Relaxed surfaces of CsAg2Se2 (I4/mmm)

Miller indices refer to the conventional cell with roughly a = 4.4 Å, c = 14.7 Å. A slab's termination, or an adsorbate's site, needn't be the most stable one. Unless it was free, the lattice is the bulk crystal's, which may come from another functional.

A (112) slab with CO2H added as an adsorbate (6 Ag, 1 C, 3 Cs, 1 H, 2 O and 6 Se atoms), relaxed in r2SCAN with the first 9 atoms held:
19
Lattice="6.1847 0 0 0 7.9733 0 0 0 23.7133" pbc="T T F"
Se 0 4.694 6.813
Cs 3.092 6.892 7.3
Ag 1.5 3.231 8.218
Ag 4.685 3.231 8.218
Se 0 1.047 8.317
Se 3.092 3.712 10.18
Ag 1.454 1.588 10.607
Ag 4.731 1.588 10.607
Cs 0 5.575 10.607
Se 3.09 7.441 11.404
Se 0.002 2.576 12.695
Ag 1.528 0.349 13.222
Ag 4.658 0.31 13.225
Cs 3.129 4.159 13.892
Se 6.177 7.945 15.311
O 5.504 5.202 15.474
C 0.152 6.048 15.667
O 1.359 5.695 16.184
H 1.876 6.505 16.299

A (103) slab (6 Ag, 3 Cs and 6 Se atoms), relaxed in r2SCAN:
15
Lattice="4.3733 0 0 -2.1866 9.851 0 0 0 24.5365" pbc="T T F"
Se 2.187 0.084 8.757
Ag 2.187 2.73 8.759
Cs 2.187 6.971 9.024
Se 0 3.991 9.118
Ag 0 1.215 9.74
Ag 0 9.679 11.448
Se 0 7.058 12.032
Cs 2.187 4.027 12.268
Se 0 0.995 12.504
Ag 2.187 8.225 13.088
Ag 0 6.839 14.796
Se 0 4.062 15.419
Cs 2.187 1.082 15.512
Ag 2.187 5.324 15.777
Se 2.187 7.969 15.779

A (103) slab with CO2H added as an adsorbate (12 Ag, 1 C, 6 Cs, 1 H, 2 O and 12 Se atoms), relaxed in r2SCAN with the first 16 atoms held:
34
Lattice="8.7465 0 0 -2.1866 9.851 0 0 0 24.5365" pbc="T T F"
Se 2.187 0.084 7.507
Se 6.56 0.084 7.507
Ag 2.187 2.73 7.509
Ag 6.56 2.73 7.509
Cs 2.187 6.971 7.774
Cs 6.56 6.971 7.774
Se 0 3.991 7.868
Se 4.373 3.991 7.868
Ag 0 1.215 8.49
Ag 4.373 1.215 8.49
Ag 0 9.679 10.198
Ag 4.373 9.679 10.198
Se 0 7.058 10.782
Se 4.373 7.058 10.782
Cs 2.187 4.027 11.018
Cs 6.56 4.027 11.018
Se 4.376 0.998 11.24
Se -0.004 1.007 11.263
Ag 2.152 8.236 11.87
Ag 6.594 8.225 11.856
Ag 4.379 7.405 13.444
Ag 0.002 6.955 13.477
Se 0.002 4.196 14.049
Se 4.36 3.705 14.12
Cs 2.107 1.03 14.442
Ag 6.148 5.431 14.418
Ag 2.596 5.46 14.417
Cs 6.647 1.091 14.582
Se 6.622 7.934 14.693
Se 2.126 7.976 14.676
C 0.035 3.808 15.955
H 0.051 5.675 16.279
O 0.035 2.672 16.367
O 0.056 4.847 16.786

A (103) slab with CO2H added as an adsorbate (12 Ag, 1 C, 6 Cs, 1 H, 2 O and 12 Se atoms), relaxed in r2SCAN with the first 16 atoms held:
34
Lattice="8.7465 0 0 -2.1866 9.851 0 0 0 24.5365" pbc="T T F"
Se 2.187 0.084 7.507
Se 6.56 0.084 7.507
Ag 2.187 2.73 7.509
Ag 6.56 2.73 7.509
Cs 2.187 6.971 7.774
Cs 6.56 6.971 7.774
Se 0 3.991 7.868
Se 4.373 3.991 7.868
Ag 0 1.215 8.49
Ag 4.373 1.215 8.49
Ag 0 9.679 10.198
Ag 4.373 9.679 10.198
Se 0 7.058 10.782
Se 4.373 7.058 10.782
Cs 2.187 4.027 11.018
Cs 6.56 4.027 11.018
Se 4.377 1.037 11.224
Se -0.007 1.043 11.26
Ag 2.223 8.268 11.821
Ag 6.529 8.269 11.831
Ag 0.017 7.318 13.431
Ag 4.401 7.046 13.481
Cs 2.201 1.056 14.234
Se 4.282 4.005 14.255
Cs 6.535 1.127 14.435
Ag 2.26 5.544 14.448
Se 0.015 4.203 14.545
Se 6.578 7.994 14.618
Se 2.206 8.101 14.595
Ag 6.38 5.402 14.67
C 0.285 3.144 16.165
H 2.108 3.767 16.184
O 8.172 2.449 16.639
O 1.516 3.17 16.688

A (103) slab with CO2H added as an adsorbate (12 Ag, 1 C, 6 Cs, 1 H, 2 O and 12 Se atoms), relaxed in r2SCAN with the first 16 atoms held:
34
Lattice="8.7465 0 0 -2.1866 9.851 0 0 0 24.5365" pbc="T T F"
Se 2.187 0.084 7.507
Se 6.56 0.084 7.507
Ag 2.187 2.73 7.509
Ag 6.56 2.73 7.509
Cs 2.187 6.971 7.774
Cs 6.56 6.971 7.774
Se 0 3.991 7.868
Se 4.373 3.991 7.868
Ag 0 1.215 8.49
Ag 4.373 1.215 8.49
Ag 0 9.679 10.198
Ag 4.373 9.679 10.198
Se 0 7.058 10.782
Se 4.373 7.058 10.782
Cs 2.187 4.027 11.018
Cs 6.56 4.027 11.018
Se 0.001 1.012 11.244
Se 4.372 1.009 11.329
Ag 2.187 8.242 11.455
Ag 6.56 8.303 11.902
Ag -0.019 6.795 13.464
Ag 4.413 6.78 13.459
Se -0.033 4.036 14.174
Se 4.422 4.071 14.153
Cs 2.217 1.137 14.398
Cs 6.542 1.128 14.389
Se 2.195 7.953 14.388
Ag 2.185 5.225 14.45
Ag 6.58 5.36 14.6
Se 6.566 7.979 14.564
O 2.183 7.85 16.377
O 4.38 0.258 16.498
C 2.183 8.994 16.991
H 2.172 8.839 18.084

A (103) slab with CO2H added as an adsorbate (12 Ag, 1 C, 6 Cs, 1 H, 2 O and 12 Se atoms), relaxed in r2SCAN with the first 16 atoms held:
34
Lattice="8.7465 0 0 -2.1866 9.851 0 0 0 24.5365" pbc="T T F"
Se 2.187 0.084 7.507
Se 6.56 0.084 7.507
Ag 2.187 2.73 7.509
Ag 6.56 2.73 7.509
Cs 2.187 6.971 7.774
Cs 6.56 6.971 7.774
Se 0 3.991 7.868
Se 4.373 3.991 7.868
Ag 0 1.215 8.49
Ag 4.373 1.215 8.49
Ag 0 9.679 10.198
Ag 4.373 9.679 10.198
Se 0 7.058 10.782
Se 4.373 7.058 10.782
Cs 2.187 4.027 11.018
Cs 6.56 4.027 11.018
Se 0.004 0.982 11.231
Se 4.348 1.01 11.251
Ag 2.176 8.238 11.878
Ag 6.577 8.213 11.963
Ag 4.363 5.953 13.015
Ag 0.043 6.922 13.348
Cs 1.955 1.729 14.269
Se 3.218 8.48 14.37
Se 5.554 8.593 14.459
Se -0.063 4.715 14.741
Ag 6.552 6.127 14.848
Ag 2.177 5.95 14.879
O 0.089 8.772 14.944
Se 4.395 4.625 15.146
C 0.581 8.912 16.103
Cs 5.762 1.551 16.385
O 3.165 0.14 16.596
H 0.659 7.995 16.727

A (103) slab (12 Ag, 6 Cs and 12 Se atoms), relaxed in r2SCAN with the first 16 atoms held:
30
Lattice="8.7465 0 0 -2.1866 9.851 0 0 0 24.5365" pbc="T T F"
Se 2.187 0.084 7.507
Se 6.56 0.084 7.507
Ag 2.187 2.73 7.509
Ag 6.56 2.73 7.509
Cs 2.187 6.971 7.774
Cs 6.56 6.971 7.774
Se 0 3.991 7.868
Se 4.373 3.991 7.868
Ag 0 1.215 8.49
Ag 4.373 1.215 8.49
Ag 0 9.679 10.198
Ag 4.373 9.679 10.198
Se 0 7.058 10.782
Se 4.373 7.058 10.782
Cs 2.187 4.027 11.018
Cs 6.56 4.027 11.018
Se 0 0.995 11.253
Se 4.373 0.995 11.254
Ag 2.187 8.227 11.838
Ag 6.56 8.226 11.838
Ag 0 6.817 13.53
Ag 4.374 6.817 13.53
Se -0.001 4.046 14.158
Se 4.375 4.046 14.161
Cs 2.187 1.067 14.271
Cs 6.56 1.066 14.272
Ag 2.187 5.303 14.529
Ag 6.56 5.308 14.532
Se 2.187 7.948 14.524
Se 6.56 7.95 14.524
